Relaxed point defects in Zr3TiO8 (I-42m)

Each is one defect in a periodic cell, named by the atoms that it adds and removes. Nearby atoms may have rearranged, and its site needn't be the most stable one. Unless it was free, the lattice is the bulk crystal's, which may come from another functional.

Ga in place of one Zr atom (GaO40Ti5Zr14, charge -1), loosely relaxed in r2SCAN:
60
Lattice="7.5622 2.5207 -5.2308 -2.5207 7.5622 -5.2308 7.5622 2.5207 5.2308" pbc="T T T"
O 4.001 9.03 -8.805
Zr 7.458 10.132 -7.857
Zr 4.998 7.547 -7.834
O 6.556 8.528 -6.927
O 1.486 8.634 -6.865
O 6.186 6.13 -6.181
O 8.977 8.944 -6.195
O 3.934 8.971 -6.198
Ti 4.999 5.02 -5.282
Zr 7.525 2.557 -5.229
Zr 7.603 7.524 -5.227
Zr 2.523 7.563 -5.236
Ti 5.063 10.041 -5.188
Ti 10.083 10.082 -5.235
O 5.965 3.77 -4.354
O 9.165 6.314 -4.354
O 3.931 6.15 -4.272
O -1.098 6.309 -4.283
O 6.134 8.81 -4.286
O 11.222 8.975 -4.279
O 8.951 11.194 -4.276
O 8.495 3.703 -3.556
O 6.633 6.382 -3.553
O 1.447 6.528 -3.607
O 3.593 8.595 -3.606
O 8.603 8.619 -3.576
O 3.492 3.532 -3.546
Zr 5.089 2.623 -2.611
Ga 7.562 5.041 -2.619
Zr 2.504 5.082 -2.635
Zr 5.144 7.516 -2.629
Zr 10.035 7.459 -2.615
Zr 7.605 10.1 -2.607
O 1.095 3.96 -1.65
O 11.142 3.997 -1.661
O 6.226 4.107 -1.682
O 8.904 5.971 -1.686
O 3.989 6.08 -1.667
O 6.053 9.113 -1.696
O 11.117 9.008 -1.635
O 1.384 1.424 -0.951
O 3.792 3.615 -0.954
O 11.338 6.463 -0.956
O 3.634 8.693 -0.963
O 8.675 8.67 -0.969
O 8.837 3.439 -0.885
O 6.292 6.641 -0.886
Ti 2.564 2.54 -0.05
Zr 10.045 5.002 -0.01
Zr 5.08 5.079 -0.01
Ti 7.541 7.607 0.042
O 6.472 3.66 0.944
O 8.656 6.424 0.938
O 3.631 1.408 0.96
O 9.008 3.947 1.641
O 6.122 6.139 1.642
O 4.075 4.034 1.687
Zr 5.058 2.479 2.592
Zr 7.563 5.038 2.608
O 6.469 3.596 3.581

Ga in place of one Zr atom (GaO40Ti5Zr14, charge +1), loosely relaxed in r2SCAN:
60
Lattice="7.5622 2.5207 -5.2308 -2.5207 7.5622 -5.2308 7.5622 2.5207 5.2308" pbc="T T T"
O 4.021 9.066 -8.845
Zr 7.546 10.101 -7.954
Zr 4.988 7.551 -7.871
O 6.573 8.547 -7.018
O 1.554 8.587 -6.929
O 8.985 9.008 -6.322
O 3.982 8.926 -6.217
O 6.249 6.183 -6.067
Zr 7.659 7.667 -5.383
Ti 5.009 5.027 -5.313
Zr 2.558 7.58 -5.3
Zr 7.539 2.628 -5.238
Ti 10.095 10.074 -5.249
Ti 5.033 10.022 -5.149
O -1.096 6.293 -4.357
O 6.047 3.922 -4.284
O 8.919 6.308 -4.319
O 6.063 8.671 -4.3
O 11.22 8.99 -4.265
O 8.99 11.219 -4.319
O 4.05 6.209 -4.218
O 1.421 6.366 -3.769
O 8.617 8.697 -3.698
O 3.545 3.544 -3.618
O 8.557 3.7 -3.595
O 3.469 8.651 -3.647
Zr 5.094 2.596 -2.642
Zr 2.584 5.032 -2.646
Zr 9.952 7.487 -2.648
Zr 4.898 7.703 -2.554
Zr 7.606 10.106 -2.621
O 6.656 6.47 -2.431
Ga 7.724 4.767 -2.336
O 1.1 4.009 -1.705
O 11.123 3.978 -1.706
O 9.03 5.938 -1.659
O 6.02 9.193 -1.711
O 6.176 4.016 -1.582
O 3.981 6.098 -1.6
O 11.166 8.942 -1.625
O 8.692 8.645 -1.085
O 1.389 1.491 -0.991
O 8.728 3.469 -0.951
O 3.677 3.608 -0.991
O 11.424 6.401 -1.019
O 6.414 6.593 -0.963
O 3.65 8.696 -1.009
Ti 2.472 2.581 0.036
Zr 5.012 5.004 0.004
Zr 10.094 4.979 -0.034
Ti 7.726 7.696 0.139
O 3.552 1.313 0.889
O 8.677 6.341 0.941
O 6.405 3.62 0.995
O 8.978 3.873 1.58
O 3.906 3.965 1.572
O 6.114 6.122 1.594
Zr 4.996 2.588 2.615
Zr 7.595 5.047 2.588
O 6.445 3.651 3.609

Ga in place of one Zr atom (GaO40Ti5Zr14, charge +3), loosely relaxed in r2SCAN:
60
Lattice="7.5622 2.5207 -5.2308 -2.5207 7.5622 -5.2308 7.5622 2.5207 5.2308" pbc="T T T"
O 3.897 9.005 -8.932
Zr 4.974 7.616 -7.91
Zr 7.634 9.966 -7.787
O 6.505 8.525 -6.861
O 1.227 8.765 -6.741
O 6.135 6.049 -6.311
O 8.979 8.912 -6.28
O 3.861 9.01 -6.273
Zr 7.566 7.493 -5.27
Ga 12.397 12.43 -5.282
Ti 5.08 4.995 -5.18
Zr 2.509 7.555 -5.248
Ti 4.987 10.058 -5.191
Ti 10.053 10.079 -5.247
O 6.27 3.879 -4.278
O 3.876 6.165 -4.347
O 11.183 8.919 -4.343
O 6.201 8.979 -4.259
O 8.966 6.186 -4.219
O -1.193 6.251 -4.226
O 8.929 11.146 -4.206
O 3.639 3.595 -3.685
O 1.417 6.42 -3.678
O 6.45 6.501 -3.697
O 8.638 8.581 -3.68
O 3.662 8.692 -3.689
O 8.774 3.706 -3.503
Zr 10.087 7.535 -2.671
Zr 5.061 7.654 -2.656
Zr 7.62 10.028 -2.701
Zr 5.025 2.499 -2.609
Zr 2.541 4.989 -2.643
Zr 7.519 5.163 -2.612
O 6.081 4.049 -1.693
O 4.036 6.125 -1.739
O 11.021 9.102 -1.726
O 1.125 3.825 -1.582
O 11.157 3.931 -1.554
O 9.114 6.065 -1.607
O 6.031 9.226 -1.595
O 11.637 6.423 -1.076
O 6.515 6.551 -1.059
O 8.656 3.582 -0.951
O 3.68 3.736 -1.032
O 3.612 8.654 -1.043
O 8.596 8.703 -1.037
Zr 5.072 5.122 -0.085
Zr 10.063 4.999 0.041
Ti 7.537 7.655 0.096
Ti 2.765 2.681 0.168
O 1.254 1.198 0.279
O 6.444 3.736 0.957
O 8.663 6.426 0.982
O 3.757 1.386 1.084
O 3.901 3.861 1.487
O 6.079 6.215 1.507
O 9.059 4.037 1.765
Zr 7.476 5.125 2.504
Zr 5.038 2.479 2.635
O 6.71 3.496 3.612

Ga in place of one Zr atom (GaO40Ti5Zr14, atomic moments summing to 0.9 μB), loosely relaxed in r2SCAN:
60
Lattice="7.5622 2.5207 -5.2308 -2.5207 7.5622 -5.2308 7.5622 2.5207 5.2308" pbc="T T T"
O 3.869 8.957 -8.899
Zr 4.984 7.614 -7.887
Zr 7.612 10.03 -7.808
O 6.506 8.582 -6.885
O 1.392 8.635 -6.812
O 6.145 6.117 -6.233
O 3.904 8.969 -6.25
O 8.963 8.959 -6.201
Zr 7.578 7.554 -5.252
Ti 5.123 4.959 -5.193
Zr 2.541 7.523 -5.247
Ti 5.001 10.054 -5.208
Ti 10.068 10.131 -5.221
O 6.336 3.849 -4.275
O 3.956 6.16 -4.333
O -1.211 6.319 -4.261
O 9.026 6.275 -4.289
O 11.16 8.916 -4.334
O 6.198 8.988 -4.278
O 8.894 11.192 -4.244
O 3.657 8.66 -3.655
O 3.626 3.6 -3.623
O 1.483 6.497 -3.599
O 6.51 6.494 -3.64
O 8.6 8.611 -3.593
O 8.878 3.812 -3.515
Zr 5.022 2.475 -2.621
Zr 2.514 4.994 -2.616
Zr 7.515 5.061 -2.601
Zr 10.075 7.536 -2.642
Zr 5.046 7.567 -2.637
Zr 7.561 10.027 -2.604
O 6.052 3.99 -1.664
O 9.074 6.039 -1.671
O 4.007 6.07 -1.701
O 11.064 9.079 -1.713
O 1.029 3.957 -1.648
O 11.15 3.968 -1.594
O 6.078 9.022 -1.631
O 3.609 3.644 -0.963
O 6.457 6.447 -0.999
O 3.644 8.678 -1.005
O 8.66 3.617 -0.914
O 11.511 6.429 -0.948
O 8.648 8.665 -0.95
O 1.32 1.279 -0.533
Ga 4.928 9.983 -0.12
Zr 5.008 5.047 -0.036
Zr 10.055 5.058 0.023
Ti 7.458 7.634 0.039
Ti 2.577 2.512 0.122
O 6.474 3.718 0.942
O 8.664 6.476 0.929
O 3.787 1.419 1.006
O 4.022 3.979 1.64
O 6.078 6.199 1.557
O 9.064 4.072 1.849
Zr 5.053 2.485 2.635
Zr 7.442 5.083 2.587
O 6.543 3.549 3.574

Ga in place of one Zr atom (GaO40Ti5Zr14, charge +2, atomic moments summing to 0.9 μB), loosely relaxed in r2SCAN:
60
Lattice="7.5622 2.5207 -5.2308 -2.5207 7.5622 -5.2308 7.5622 2.5207 5.2308" pbc="T T T"
O 3.934 9.028 -8.907
Zr 4.964 7.607 -7.908
Zr 7.603 9.954 -7.79
O 6.499 8.492 -6.863
O 1.245 8.772 -6.759
O 6.178 5.976 -6.289
O 8.955 8.89 -6.267
O 3.858 8.997 -6.265
Zr 7.566 7.485 -5.266
Zr 2.509 7.555 -5.262
Ti 10.042 10.078 -5.279
Ga 12.423 12.423 -5.26
Ti 5.068 4.984 -5.157
Ti 4.99 10.062 -5.202
O 6.24 3.862 -4.262
O 3.88 6.179 -4.337
O 11.168 8.933 -4.345
O 6.191 8.972 -4.274
O -1.183 6.229 -4.212
O 8.968 6.201 -4.226
O 8.943 11.153 -4.216
O 3.623 3.608 -3.683
O 1.421 6.439 -3.663
O 6.453 6.499 -3.671
O 8.618 8.579 -3.666
O 3.643 8.676 -3.669
O 8.787 3.722 -3.538
Zr 10.075 7.539 -2.666
Zr 7.624 10.041 -2.688
Zr 5.045 2.536 -2.623
Zr 2.548 5.015 -2.631
Zr 7.529 5.148 -2.602
Zr 5.058 7.664 -2.629
O 6.092 4.052 -1.668
O 4.02 6.135 -1.729
O 11.032 9.09 -1.72
O 1.141 3.83 -1.591
O 11.157 3.906 -1.572
O 9.113 6.06 -1.617
O 5.997 9.285 -1.633
O 11.658 6.393 -1.071
O 8.671 3.579 -0.958
O 3.681 3.741 -1.025
O 6.477 6.575 -1.039
O 3.617 8.678 -1.019
O 8.606 8.717 -1.031
Zr 5.059 5.128 -0.084
Zr 10.072 4.999 0.016
Ti 2.739 2.67 0.148
Ti 7.537 7.669 0.075
O 1.258 1.194 0.238
O 6.451 3.72 0.966
O 8.648 6.429 0.975
O 3.761 1.4 1.071
O 3.9 3.871 1.502
O 6.044 6.178 1.53
O 9.071 4.046 1.75
Zr 7.507 5.158 2.477
Zr 5.002 2.454 2.616
O 6.771 3.481 3.596
